Relaxed point defects in BaGa2Sb2 (Pnma)

Each is one defect in a periodic cell, named by the atoms that it adds and removes. Nearby atoms may have rearranged, and its site needn't be the most stable one. Unless it was free, the lattice is the bulk crystal's, which may come from another functional.

One interstitial Co atom (Ba24CoGa48Sb48, charge +1, atomic moments summing to 1.8 μB), loosely relaxed in r2SCAN+rVV10:
121
Lattice="0 0 -10.2619 0 -13.3111 0 -25.5427 0 0" pbc="T T T"
Sb -1.986 -12.192 -10
Ga -20.894 -9.974 -9.95
Sb -1.982 -7.756 -9.991
Ga -20.896 -5.538 -9.953
Sb -10.964 -5.525 -10.039
Sb -1.985 -3.316 -9.99
Co -9.786 -12.133 -9.89
Sb -10.975 -9.869 -9.938
Sb -10.958 -1.174 -9.934
Ga -20.894 -1.104 -9.95
Ba -7.333 -9.915 -9.776
Ba -7.45 -5.556 -9.759
Ba -7.372 -1.193 -9.776
Ga -13.632 -5.548 -9.153
Ga -13.67 -9.976 -9.127
Ga -13.65 -1.119 -9.128
Sb -20.801 -12.184 -8.377
Ga -1.999 -9.971 -8.444
Sb -20.79 -7.744 -8.375
Ga -1.986 -5.53 -8.441
Sb -20.794 -3.313 -8.374
Ga -2 -1.089 -8.444
Ga -5.489 -12.208 -8.249
Sb -17.135 -9.99 -8.198
Ga -5.452 -7.74 -8.183
Sb -17.116 -5.549 -8.204
Ga -5.457 -3.356 -8.191
Sb -17.137 -1.112 -8.198
Ba -24.539 -12.216 -8.012
Ba -24.533 -7.784 -8.008
Ba -24.53 -3.343 -8.009
Ba -11.931 -12.19 -7.266
Ba -11.796 -7.718 -7.309
Ba -11.792 -3.34 -7.318
Ga -18.282 -12.198 -7.219
Sb -8.132 -12.218 -7.233
Sb -4.358 -9.988 -7.213
Ga -18.263 -7.756 -7.218
Sb -4.322 -5.54 -7.165
Ga -18.267 -3.326 -7.217
Sb -4.361 -1.099 -7.215
Sb -8.018 -7.787 -7.027
Sb -8.016 -3.343 -7.03
Ga -14.823 -9.995 -6.905
Ga -14.788 -5.56 -6.93
Ga -14.82 -1.129 -6.916
Ga -0.885 -9.976 -6.208
Ga -0.868 -5.538 -6.206
Ga -0.885 -1.1 -6.209
Ba -20.272 -9.964 -5.667
Ba -20.26 -5.532 -5.663
Ba -20.27 -1.099 -5.666
Ga -8.171 -10.033 -5.502
Ga -8.115 -5.556 -5.455
Ga -8.166 -1.078 -5.509
Sb -14.839 -12.213 -5.359
Sb -14.796 -7.773 -5.381
Sb -14.798 -3.337 -5.385
Sb -23.762 -10.011 -5.341
Sb -23.753 -5.573 -5.334
Sb -23.763 -1.133 -5.341
Sb -1.779 -3.301 -4.95
Sb -1.782 -12.174 -4.945
Sb -1.778 -7.734 -4.95
Ga -17.474 -12.194 -4.806
Sb -10.783 -9.983 -4.81
Ga -17.435 -7.752 -4.81
Sb -10.745 -5.537 -4.811
Ga -17.435 -3.323 -4.81
Sb -10.781 -1.1 -4.829
Ba -5.258 -12.22 -4.646
Ba -5.276 -7.792 -4.621
Ba -5.281 -3.33 -4.626
Ga -24.644 -12.208 -4.069
Ga -24.647 -7.772 -4.072
Ga -24.647 -3.334 -4.072
Ga -10.794 -12.2 -3.269
Ga -10.741 -7.754 -3.278
Ga -10.74 -3.307 -3.282
Sb -17.525 -9.965 -3.236
Sb -17.521 -5.527 -3.231
Sb -17.525 -1.092 -3.235
Sb -21.181 -12.205 -3.082
Ga -7.292 -10.011 -3.059
Sb -21.183 -7.768 -3.082
Ga -7.242 -5.553 -3.072
Sb -21.183 -3.332 -3.082
Ga -7.292 -1.088 -3.064
Ba -13.777 -5.556 -2.868
Ba -13.787 -10 -2.828
Ba -13.78 -1.134 -2.838
Ba -0.972 -9.965 -2.28
Ba -0.976 -5.53 -2.278
Ba -0.976 -1.092 -2.28
Ga -20.055 -9.977 -2.085
Sb -8.385 -7.763 -2.073
Ga -20.053 -5.542 -2.086
Sb -8.381 -3.325 -2.087
Ga -20.055 -1.106 -2.085
Sb -8.466 -12.195 -1.992
Sb -4.714 -10.001 -1.945
Sb -4.717 -5.565 -1.928
Sb -4.724 -1.129 -1.944
Ga -23.524 -12.216 -1.834
Ga -23.527 -7.779 -1.837
Ga -23.527 -3.343 -1.837
Ga -11.873 -7.721 -1.063
Ga -11.863 -3.351 -1.063
Ga -11.883 -12.224 -1.007
Ba -18.055 -12.187 -0.529
Ba -18.057 -7.752 -0.527
Ba -18.054 -3.313 -0.528
Ga -4.603 -12.213 -0.374
Sb -23.526 -9.99 -0.291
Ga -4.598 -7.76 -0.345
Sb -23.528 -5.554 -0.292
Ga -4.603 -3.349 -0.345
Sb -23.526 -1.117 -0.291
Sb -14.516 -7.78 -0.161
Sb -14.51 -3.346 -0.161
Sb -14.513 -12.223 -0.135

One interstitial Co atom (Ba24CoGa48Sb48, charge -1), loosely relaxed in r2SCAN+rVV10:
121
Lattice="0 0 -10.2619 0 -13.3111 0 -25.5427 0 0" pbc="T T T"
Ga -20.879 -9.993 -10.062
Sb -10.96 -9.952 -10.083
Sb -10.992 -5.515 -10.053
Sb -10.991 -1.084 -10.057
Sb -2.02 -12.194 -9.97
Sb -2.022 -7.764 -9.972
Sb -2.018 -3.322 -9.967
Ga -20.848 -5.597 -9.9
Ga -20.853 -1.058 -9.905
Ba -7.467 -9.996 -9.735
Ba -7.483 -5.559 -9.734
Ba -7.481 -1.122 -9.734
Ga -13.597 -9.992 -9.183
Ga -13.685 -5.566 -9.178
Ga -13.681 -1.108 -9.175
Sb -16.867 -9.965 -8.404
Ga -2.02 -9.972 -8.414
Ga -2.011 -5.535 -8.418
Sb -20.796 -3.315 -8.375
Ga -2.011 -1.098 -8.415
Sb -20.918 -12.147 -8.293
Co -19.34 -9.998 -8.295
Sb -20.92 -7.831 -8.311
Ga -5.499 -12.204 -8.173
Ga -5.5 -7.762 -8.173
Sb -17.211 -5.615 -8.191
Ga -5.506 -3.329 -8.171
Sb -17.202 -1.045 -8.183
Ba -24.567 -12.225 -7.995
Ba -24.573 -7.801 -7.992
Ba -24.536 -3.354 -7.997
Ba -11.765 -12.193 -7.39
Ba -11.77 -7.735 -7.387
Ba -11.818 -3.309 -7.389
Ga -18.307 -12.023 -7.255
Ga -18.309 -7.941 -7.258
Sb -4.373 -9.973 -7.181
Sb -4.365 -5.536 -7.181
Ga -18.261 -3.326 -7.229
Sb -4.366 -1.103 -7.184
Sb -8.029 -12.22 -7.019
Sb -8.031 -7.779 -7.021
Ga -14.854 -5.582 -6.969
Sb -8.04 -3.343 -7.025
Ga -14.847 -1.12 -6.964
Ga -14.684 -10.007 -6.898
Ga -0.917 -9.981 -6.172
Ga -0.88 -5.537 -6.186
Ga -0.885 -1.113 -6.183
Ba -20.224 -5.551 -5.683
Ba -20.229 -1.102 -5.674
Ba -20.362 -9.977 -5.523
Sb -14.758 -12.225 -5.391
Ga -8.119 -9.989 -5.442
Sb -14.76 -7.77 -5.391
Ga -8.126 -5.548 -5.443
Sb -14.797 -3.345 -5.428
Ga -8.125 -1.12 -5.44
Sb -23.816 -10.019 -5.313
Sb -23.761 -5.578 -5.329
Sb -23.761 -1.15 -5.33
Ga -17.422 -12.158 -4.865
Sb -1.8 -12.192 -4.915
Ga -17.421 -7.804 -4.859
Sb -1.795 -7.727 -4.914
Sb -1.781 -3.308 -4.912
Sb -10.752 -9.973 -4.846
Sb -10.758 -5.529 -4.846
Ga -17.435 -3.323 -4.823
Sb -10.757 -1.106 -4.844
Ba -5.297 -12.216 -4.603
Ba -5.295 -7.774 -4.602
Ba -5.288 -3.341 -4.603
Ga -24.652 -12.234 -4.046
Ga -24.648 -7.764 -4.04
Ga -24.631 -3.344 -4.033
Ga -10.755 -12.189 -3.297
Ga -10.754 -7.743 -3.3
Sb -17.506 -5.548 -3.263
Ga -10.76 -3.312 -3.288
Sb -17.518 -1.08 -3.272
Sb -17.508 -9.972 -3.222
Sb -21.212 -12.248 -3.087
Sb -21.199 -7.727 -3.073
Sb -21.169 -3.341 -3.088
Ga -7.266 -9.983 -3.042
Ga -7.272 -5.545 -3.042
Ga -7.271 -1.111 -3.041
Ba -13.764 -10.005 -2.864
Ba -13.778 -5.561 -2.862
Ba -13.78 -1.141 -2.864
Ba -0.962 -9.972 -2.261
Ga -20.062 -9.986 -2.155
Ba -0.963 -5.533 -2.235
Ba -0.964 -1.099 -2.238
Sb -8.404 -12.193 -2.054
Sb -8.404 -7.757 -2.054
Ga -20.035 -5.531 -2.069
Ga -20.05 -1.118 -2.076
Sb -8.409 -3.319 -2.049
Sb -4.734 -10 -1.892
Sb -4.742 -5.561 -1.888
Sb -4.739 -1.128 -1.889
Ga -23.533 -12.232 -1.805
Ga -23.524 -7.778 -1.801
Ga -23.488 -3.355 -1.797
Ga -11.886 -12.2 -1.071
Ga -11.884 -7.749 -1.073
Ga -11.889 -3.321 -1.059
Ba -18.085 -7.75 -0.552
Ba -18.08 -12.196 -0.543
Ba -18.05 -3.309 -0.518
Ga -4.649 -12.209 -0.312
Sb -23.513 -10 -0.271
Ga -4.652 -7.77 -0.312
Ga -4.649 -3.334 -0.306
Sb -23.508 -1.125 -0.258
Sb -14.541 -12.214 -0.193
Sb -14.54 -7.812 -0.195
Sb -23.504 -5.565 -0.249
Sb -14.548 -3.356 -0.193

One interstitial Co atom (Ba24CoGa48Sb48, atomic moments summing to 1 μB), relaxed in r2SCAN+rVV10:
121
Lattice="0 0 -10.2619 0 -13.3111 0 -25.5427 0 0" pbc="T T T"
Ga -20.874 -9.975 -10.086
Sb -10.952 -9.954 -10.078
Sb -10.997 -5.515 -10.054
Sb -10.995 -1.084 -10.057
Sb -2.016 -12.194 -9.962
Sb -2.019 -7.763 -9.963
Sb -2.017 -3.323 -9.958
Ga -20.874 -1.09 -9.955
Ga -20.869 -5.559 -9.949
Ba -7.46 -9.999 -9.724
Ba -7.483 -5.56 -9.722
Ba -7.482 -1.122 -9.723
Ga -13.578 -9.993 -9.207
Ga -13.675 -5.562 -9.189
Ga -13.671 -1.11 -9.189
Co -19.267 -9.971 -8.363
Sb -16.838 -10.003 -8.383
Ga -2.021 -9.972 -8.409
Ga -2.014 -5.536 -8.41
Sb -20.8 -3.313 -8.372
Ga -2.013 -1.098 -8.411
Sb -20.863 -12.169 -8.313
Sb -20.88 -7.776 -8.321
Ga -5.492 -12.207 -8.163
Ga -5.495 -7.765 -8.163
Sb -17.191 -5.608 -8.207
Ga -5.503 -3.33 -8.162
Sb -17.18 -1.071 -8.205
Ba -24.58 -12.221 -7.977
Ba -24.586 -7.797 -7.978
Ba -24.552 -3.354 -7.984
Ba -11.748 -12.196 -7.385
Ba -11.757 -7.733 -7.384
Ba -11.806 -3.308 -7.384
Ga -18.311 -12.085 -7.231
Sb -4.369 -9.977 -7.17
Ga -18.317 -7.892 -7.235
Sb -4.364 -5.539 -7.172
Ga -18.268 -3.329 -7.241
Sb -4.362 -1.107 -7.172
Sb -8.024 -12.221 -7.01
Sb -8.029 -7.782 -7.013
Ga -14.835 -5.573 -6.98
Sb -8.038 -3.344 -7.015
Ga -14.828 -1.129 -6.977
Ga -14.612 -10 -6.903
Ga -0.921 -9.981 -6.167
Ga -0.888 -5.54 -6.177
Ga -0.892 -1.112 -6.175
Ba -20.235 -5.531 -5.672
Ba -20.241 -1.114 -5.671
Ba -20.37 -9.973 -5.546
Sb -14.776 -12.224 -5.412
Ga -8.121 -9.99 -5.436
Sb -14.782 -7.767 -5.408
Ga -8.126 -5.551 -5.436
Sb -14.798 -3.345 -5.43
Ga -8.125 -1.12 -5.433
Sb -23.811 -10.017 -5.298
Sb -23.757 -5.578 -5.315
Sb -23.759 -1.143 -5.317
Ga -17.421 -12.163 -4.853
Sb -1.801 -12.191 -4.907
Ga -17.426 -7.799 -4.85
Sb -1.794 -7.732 -4.903
Sb -1.781 -3.308 -4.904
Sb -10.759 -9.973 -4.843
Sb -10.762 -5.53 -4.839
Ga -17.43 -3.322 -4.844
Sb -10.762 -1.108 -4.839
Ba -5.3 -12.218 -4.592
Ba -5.296 -7.777 -4.591
Ba -5.294 -3.342 -4.592
Ga -24.671 -12.229 -4.044
Ga -24.662 -7.765 -4.04
Ga -24.643 -3.34 -4.039
Ga -10.756 -12.189 -3.303
Ga -10.754 -7.744 -3.301
Sb -17.511 -5.543 -3.279
Ga -10.759 -3.312 -3.285
Sb -17.519 -1.084 -3.284
Sb -17.513 -9.972 -3.234
Sb -21.218 -12.244 -3.088
Sb -21.209 -7.732 -3.079
Sb -21.185 -3.339 -3.072
Ga -7.278 -9.984 -3.033
Ga -7.279 -5.547 -3.034
Ga -7.282 -1.111 -3.031
Ba -13.753 -10.004 -2.87
Ba -13.763 -5.563 -2.867
Ba -13.764 -1.136 -2.867
Ga -20.058 -9.984 -2.174
Ba -0.98 -9.971 -2.247
Ba -0.98 -5.53 -2.228
Ba -0.983 -1.1 -2.229
Ga -20.033 -5.536 -2.095
Ga -20.043 -1.118 -2.105
Sb -8.415 -12.193 -2.044
Sb -8.414 -7.757 -2.045
Sb -8.414 -3.322 -2.04
Sb -4.742 -10.002 -1.883
Sb -4.747 -5.564 -1.878
Sb -4.748 -1.128 -1.879
Ga -23.546 -12.231 -1.809
Ga -23.538 -7.776 -1.803
Ga -23.519 -3.35 -1.796
Ga -11.874 -12.196 -1.069
Ga -11.873 -7.753 -1.069
Ga -11.891 -3.32 -1.06
Ba -18.078 -12.211 -0.578
Ba -18.077 -7.743 -0.578
Ba -18.056 -3.316 -0.531
Ga -4.649 -12.211 -0.303
Sb -23.515 -10.002 -0.266
Ga -4.651 -7.773 -0.303
Sb -23.518 -5.564 -0.25
Ga -4.651 -3.336 -0.298
Sb -23.522 -1.121 -0.255
Sb -14.553 -12.217 -0.193
Sb -14.551 -7.81 -0.192
Sb -14.558 -3.357 -0.195
